Relaxed point defects in KPdAsZr2Ir3Al2NiSb (R3m)

Each is one defect in a periodic cell, named by the atoms that it adds and removes. Nearby atoms may have rearranged, and its site needn't be the most stable one. Unless it was free, the lattice is the bulk crystal's, which may come from another functional.

One interstitial He atom (Al6As3HeIr9K3Ni3Pd3Sb3Zr6), relaxed in r2SCAN with the lattice free:
37
Lattice="6.4976 3.7535 0.0016 -12.9953 0 0 0 -2.4963 14.024" pbc="T T T"
Pd -4.332 2.504 2.404
Pd 0 2.503 2.366
Pd 4.332 2.503 2.366
As -6.497 1.252 2.609
As -2.166 1.252 2.609
As 2.166 1.252 2.609
Zr -8.662 0.006 3.987
Zr -4.332 0.003 3.986
Zr -0.002 0.006 3.987
Ir -6.497 1.252 5.228
Ir -2.166 1.252 5.228
Ir 2.166 1.253 5.228
Al -4.332 2.504 5.915
Al 0 2.503 5.918
Al 4.332 2.503 5.918
Ir -8.664 0.001 6.854
Ir -4.332 0.002 6.853
Ir 0 0.001 6.854
Al -6.498 1.253 7.759
Al -2.165 1.253 7.759
Al 2.166 1.253 7.759
Ir -10.829 -1.251 8.477
Ir -6.497 -1.25 8.478
Ir -2.166 -1.25 8.478
Zr -8.663 0.003 9.624
Zr -4.332 0.004 9.622
Zr 0 0.003 9.624
Ni -6.494 1.256 10.411
Ni -2.169 1.256 10.411
Ni 2.166 1.263 10.409
Sb -6.506 -1.251 11.406
Sb -2.157 -1.251 11.406
Sb -10.829 -1.234 11.405
He -4.332 0.009 13.418
K -8.618 -2.469 14.021
K -0.045 -2.469 14.021
K 2.166 1.206 14.024
